Relaxed structures from a DFT study of C on O's site next to C on O's site in HfZrO4 (Pc); polar orthorhombic phase, Hf and Zr in alternate (001) planes, at a 4-fold site of O and a 3-fold site of O

They can include metastable forms, forms that only their symmetry keeps from distorting, and reference structures, such as a clean host or a free molecule. Many lattices were held, and may come from another functional. Learned potentials proposed many of the starting structures, and made any amorphous part.

A supercell with the defect (2 C, 16 Hf, 62 O and 16 Zr atoms, charge -2), relaxed in r2SCAN:
96
Lattice="10.5309 0 -0.0159 -0.0154 5.0511 10.1562 5.2654 -10.1022 -0.008" pbc="T T T"
Hf 10.721 -8.963 -0.005
Hf 13.381 -6.196 -0.009
Hf 10.731 -3.831 0.018
O 6.704 -5.236 1.233
O 6.687 -0.196 1.216
O 9.312 0.202 1.225
O 11.971 -5.242 1.278
O 4.075 -4.866 1.275
O 9.342 -4.851 1.299
O 1.425 -0.177 1.291
O 4.052 0.198 1.262
O 5.919 -7.952 1.819
O 11.214 -7.963 1.822
O 8.543 -7.204 1.845
O 13.832 -7.22 1.787
O 5.94 -2.892 1.821
O 11.223 -2.887 1.839
O 3.3 -2.17 1.795
O 8.555 -2.155 1.793
Zr 10.352 -6.253 2.528
Zr 7.746 -3.889 2.519
Zr 13.008 -3.876 2.542
Zr 5.058 -1.204 2.514
Zr 10.36 -1.174 2.509
Zr 7.727 1.175 2.502
Zr 5.096 -6.275 2.563
Zr 2.424 1.233 2.607
O 6.439 -0.181 3.74
O 6.463 -5.282 3.793
O 11.728 -5.257 3.802
O 3.838 -4.914 3.837
O 9.079 -4.91 3.808
O 3.819 0.164 3.815
O 9.097 0.189 3.76
O 1.163 -0.241 3.889
O 9.736 -2.284 4.221
O 7.148 2.16 4.345
O 15.057 -7.324 4.37
O 9.772 -7.245 4.359
O 7.138 -2.959 4.354
O 12.439 -2.88 4.359
O 4.523 -2.214 4.353
O 1.874 2.154 4.422
Hf 7.992 -1.19 4.917
Hf 10.668 -3.898 5.019
Hf 13.35 -6.312 5.088
Hf 8.017 -6.228 5.086
Hf 5.427 -3.926 5.074
Hf 2.784 -1.177 5.078
Hf 5.401 1.169 5.058
Hf 10.562 0.985 5.246
O 6.526 -0.201 6.233
O 11.955 -5.289 6.31
O 6.652 -5.238 6.32
O 14.567 -4.897 6.329
O 9.319 -4.826 6.314
O 4.009 0.22 6.339
O 12.022 -0.184 6.391
C 9.229 -0.345 6.452
O 11.25 -2.951 6.815
O 5.921 -2.886 6.881
O 3.325 -2.17 6.885
O 11.193 2.124 6.948
O 5.943 2.167 6.872
O 8.619 2.799 6.886
O 3.308 2.929 6.909
C 8.589 -1.582 7.042
Zr 10.374 -6.211 7.577
Zr 15.683 -6.219 7.611
Zr 13.016 -3.909 7.558
Zr 7.83 -3.517 7.581
Zr 5.096 -1.157 7.581
Zr 7.749 1.02 7.57
Zr 2.493 1.228 7.64
Zr 10.634 -1.303 7.783
O 6.507 -5.209 8.896
O 11.787 -5.229 8.854
O 9.164 -4.768 8.87
O 14.397 -4.841 8.859
O 6.472 -0.171 8.887
O 3.893 0.22 8.9
O 11.859 -0.095 8.975
O 9.192 0.328 9.005
O 12.395 -2.784 9.336
O 4.541 -2.182 9.442
O 4.545 2.913 9.441
O 7.184 -2.849 9.505
O 7.173 2.189 9.461
O 1.921 2.262 9.459
O 9.854 2.942 9.497
O 9.871 -2.15 9.633
Hf 5.445 -3.881 10.132
Hf 8.107 -1.125 10.092
Hf 5.448 1.204 10.147
Hf 8.073 3.865 10.117
Hf 2.8 3.97 10.116

A supercell with the defect (2 C, 16 Hf, 62 O and 16 Zr atoms, charge -2), relaxed in HSE06:
96
Lattice="10.5309 0 -0.0159 -0.0154 5.0511 10.1562 5.2654 -10.1022 -0.008" pbc="T T T"
Hf 10.719 -8.962 0.002
Hf 13.38 -6.198 -0.004
Hf 5.465 -3.844 -0.004
Hf 10.728 -3.832 0.024
O 6.721 -5.222 1.235
O 6.706 -0.181 1.222
O 9.329 0.187 1.235
O 11.985 -5.23 1.283
O 4.088 -4.88 1.281
O 9.356 -4.864 1.309
O 1.439 -0.164 1.303
O 4.071 0.177 1.265
O 5.931 -7.934 1.81
O 11.225 -7.947 1.808
O 8.557 -7.22 1.831
O 13.843 -7.237 1.772
O 5.952 -2.877 1.806
O 11.234 -2.87 1.825
O 3.312 -2.188 1.786
O 8.569 -2.175 1.782
Zr 10.35 -6.257 2.539
Zr 7.743 -3.893 2.525
Zr 5.056 -1.213 2.526
Zr 10.359 -1.178 2.522
Zr 7.723 1.178 2.509
Zr 5.087 -6.281 2.575
Zr 13.003 -3.876 2.552
Zr 2.422 1.242 2.617
O 6.425 -0.171 3.744
O 6.445 -5.271 3.794
O 11.706 -5.237 3.802
O 3.82 -4.926 3.843
O 9.062 -4.917 3.812
O 3.803 0.153 3.817
O 9.079 0.177 3.76
O 1.148 -0.227 3.896
O 9.728 -2.288 4.217
O 12.403 -7.928 4.321
O 9.764 -7.254 4.343
O 7.126 -2.947 4.336
O 12.428 -2.865 4.343
O 4.513 -2.224 4.341
O 15.045 -7.335 4.356
O 1.871 2.172 4.401
Hf 7.985 -1.189 4.926
Hf 10.667 -3.888 5.03
Hf 13.352 -6.322 5.104
Hf 8.015 -6.229 5.095
Hf 5.428 -3.922 5.085
Hf 2.781 -1.18 5.085
Hf 5.399 1.176 5.07
Hf 10.554 0.983 5.256
O 6.53 -0.189 6.242
O 11.969 -5.277 6.319
O 6.665 -5.224 6.326
O 14.581 -4.909 6.342
O 9.334 -4.833 6.321
O 4.014 0.211 6.345
O 12.026 -0.174 6.396
C 9.229 -0.342 6.456
O 11.266 -2.937 6.809
O 5.937 -2.869 6.872
O 3.338 -2.184 6.871
O 0.677 2.141 6.948
O 5.954 2.185 6.859
O 8.632 2.781 6.874
O 3.322 2.915 6.896
C 8.593 -1.584 7.04
Zr 10.373 -6.21 7.585
Zr 15.685 -6.22 7.625
Zr 13.018 -3.907 7.57
Zr 7.833 -3.505 7.591
Zr 5.092 -1.157 7.588
Zr 7.749 1.015 7.578
Zr 2.49 1.233 7.645
Zr 10.631 -1.303 7.782
O 6.492 -5.205 8.909
O 11.775 -5.219 8.857
O 14.385 -4.854 8.865
O 9.151 -4.78 8.874
O 6.464 -0.163 8.885
O 3.882 0.21 8.901
O 11.848 -0.09 8.976
O 9.182 0.319 9.014
O 12.392 -2.775 9.321
O 4.535 -2.191 9.425
O 7.165 2.198 9.446
O 1.913 2.27 9.441
O 4.539 2.903 9.425
O 7.176 -2.84 9.494
O 9.846 2.929 9.481
O 9.862 -2.165 9.609
Hf 5.444 -3.876 10.144
Hf 8.11 -1.132 10.098
Hf 8.074 3.856 10.128
Hf 2.799 3.963 10.126

A supercell with the defect (2 C, 16 Hf, 62 O and 16 Zr atoms, charge -2), relaxed in PBEsol:
96
Lattice="10.5309 0 -0.0159 -0.0154 5.0511 10.1562 5.2654 -10.1022 -0.008" pbc="T T T"
Hf 10.722 -8.966 -0.005
Hf 13.383 -6.197 -0.011
Hf 5.464 -3.845 -0.009
Hf 10.733 -3.828 0.019
O 6.704 -5.237 1.238
O 6.689 -0.195 1.224
O 9.313 0.2 1.234
O 11.97 -5.241 1.284
O 4.076 -4.867 1.283
O 9.34 -4.851 1.301
O 1.425 -0.176 1.302
O 4.053 0.196 1.269
O 11.219 -7.959 1.818
O 5.923 -7.947 1.813
O 8.547 -7.209 1.836
O 13.837 -7.226 1.781
O 5.947 -2.887 1.817
O 11.227 -2.883 1.84
O 3.304 -2.175 1.791
O 8.562 -2.16 1.79
Zr 10.347 -6.252 2.523
Zr 7.743 -3.891 2.516
Zr 13.005 -3.88 2.542
Zr 5.053 -1.203 2.515
Zr 10.358 -1.172 2.514
Zr 7.726 1.174 2.502
Zr 5.093 -6.276 2.564
Zr 2.419 1.237 2.609
O 6.436 -0.182 3.744
O 6.46 -5.28 3.796
O 11.726 -5.261 3.803
O 3.835 -4.916 3.841
O 9.077 -4.908 3.809
O 3.816 0.164 3.818
O 9.092 0.187 3.763
O 1.158 -0.242 3.899
O 9.735 -2.279 4.225
O 7.14 -2.961 4.348
O 4.522 -2.213 4.346
O 7.148 2.156 4.338
O 15.057 -7.325 4.361
O 9.771 -7.242 4.351
O 12.439 -2.884 4.355
O 1.874 2.156 4.414
Hf 7.988 -1.19 4.915
Hf 10.667 -3.9 5.016
Hf 13.353 -6.317 5.087
Hf 8.016 -6.227 5.085
Hf 5.427 -3.927 5.073
Hf 2.783 -1.178 5.077
Hf 5.399 1.17 5.056
Hf 10.553 0.978 5.258
O 6.526 -0.202 6.239
O 11.955 -5.287 6.316
O 6.655 -5.232 6.33
O 14.567 -4.899 6.337
O 9.318 -4.823 6.323
O 4.009 0.219 6.347
O 12.022 -0.184 6.402
C 9.233 -0.351 6.457
O 11.249 -2.947 6.811
O 5.929 -2.878 6.873
O 3.33 -2.176 6.88
O 11.2 2.13 6.947
O 5.951 2.171 6.867
O 8.628 2.791 6.881
O 3.316 2.925 6.903
C 8.585 -1.563 7.056
Zr 10.373 -6.211 7.576
Zr 15.677 -6.218 7.61
Zr 13.012 -3.911 7.554
Zr 7.824 -3.516 7.584
Zr 5.092 -1.156 7.581
Zr 7.743 1.011 7.569
Zr 2.492 1.229 7.64
Zr 10.641 -1.307 7.792
O 6.504 -5.21 8.901
O 11.785 -5.229 8.856
O 9.16 -4.768 8.873
O 14.393 -4.839 8.863
O 6.468 -0.171 8.891
O 3.891 0.22 8.904
O 11.858 -0.093 8.98
O 9.195 0.333 9.003
O 12.391 -2.781 9.321
O 4.541 -2.182 9.433
O 4.546 2.916 9.434
O 7.184 -2.851 9.496
O 7.176 2.185 9.452
O 1.923 2.261 9.455
O 9.855 2.946 9.491
O 9.873 -2.15 9.629
Hf 5.444 -3.882 10.132
Hf 8.11 -1.122 10.082
Hf 8.075 3.864 10.117
Hf 2.801 3.971 10.117

A supercell with the defect (2 C, 16 Hf, 62 O and 16 Zr atoms, charge -2), relaxed in RPBE:
96
Lattice="10.5309 0 -0.0159 -0.0154 5.0511 10.1562 5.2654 -10.1022 -0.008" pbc="T T T"
Hf 10.721 -8.964 -0.015
Hf 13.383 -6.201 -0.015
Hf 10.737 -3.829 0.009
O 6.685 -5.256 1.227
O 6.667 -0.213 1.214
O 9.295 0.217 1.223
O 11.953 -5.256 1.274
O 4.059 -4.853 1.272
O 9.322 -4.837 1.284
O 1.41 -0.191 1.286
O 4.032 0.216 1.26
O 5.909 -7.964 1.829
O 11.202 -7.978 1.845
O 13.821 -7.21 1.81
O 5.929 -2.907 1.845
O 3.288 -2.16 1.815
O 8.541 -2.142 1.82
O 8.532 -7.194 1.86
O 11.212 -2.9 1.862
Zr 5.097 -6.271 2.547
Zr 10.347 -6.25 2.51
Zr 7.74 -3.898 2.506
Zr 13.005 -3.884 2.533
Zr 5.054 -1.198 2.501
Zr 10.357 -1.17 2.501
Zr 7.724 1.167 2.493
Zr 2.42 1.23 2.597
O 6.448 -0.198 3.73
O 6.475 -5.296 3.78
O 11.744 -5.281 3.793
O 3.851 -4.9 3.826
O 9.093 -4.897 3.792
O 3.83 0.179 3.805
O 9.107 0.203 3.756
O 1.172 -0.255 3.879
O 9.759 -2.263 4.24
O 15.079 -7.305 4.382
O 9.791 -7.222 4.375
O 7.168 -2.99 4.38
O 12.46 -2.907 4.379
O 4.545 -2.193 4.368
O 1.889 2.131 4.438
O 7.169 2.133 4.361
Hf 7.996 -1.196 4.91
Hf 10.669 -3.905 5.009
Hf 5.4 1.168 5.046
Hf 13.352 -6.311 5.074
Hf 8.015 -6.229 5.075
Hf 5.427 -3.929 5.064
Hf 2.786 -1.178 5.067
Hf 10.553 0.983 5.247
O 6.514 -0.216 6.227
O 6.634 -5.257 6.317
O 11.938 -5.3 6.305
O 14.55 -4.885 6.324
O 9.294 -4.807 6.31
O 3.995 0.23 6.336
O 12.009 -0.196 6.388
C 9.219 -0.335 6.451
O 11.226 -2.965 6.838
O 5.914 -2.897 6.899
O 3.311 -2.161 6.906
O 5.935 2.158 6.892
O 8.611 2.809 6.902
O 3.298 2.941 6.928
O 11.18 2.111 6.976
C 8.572 -1.561 7.059
Zr 13.009 -3.914 7.549
Zr 10.369 -6.207 7.565
Zr 15.677 -6.214 7.598
Zr 7.834 -3.508 7.566
Zr 5.092 -1.155 7.572
Zr 7.745 1.017 7.553
Zr 2.491 1.225 7.629
Zr 10.627 -1.294 7.771
O 11.796 -5.248 8.844
O 14.406 -4.828 8.849
O 6.52 -5.219 8.878
O 9.172 -4.751 8.855
O 6.475 -0.18 8.877
O 3.9 0.233 8.892
O 11.87 -0.109 8.966
O 9.209 0.345 8.978
O 12.417 -2.815 9.359
O 7.206 -2.867 9.511
O 4.561 -2.164 9.455
O 1.944 2.24 9.477
O 7.194 2.165 9.478
O 4.566 2.939 9.457
O 9.875 2.966 9.518
O 9.894 -2.125 9.647
Hf 5.447 -3.886 10.119
Hf 8.108 -1.118 10.067
Hf 5.445 1.205 10.139
Hf 8.073 3.865 10.11
Hf 2.8 3.975 10.104
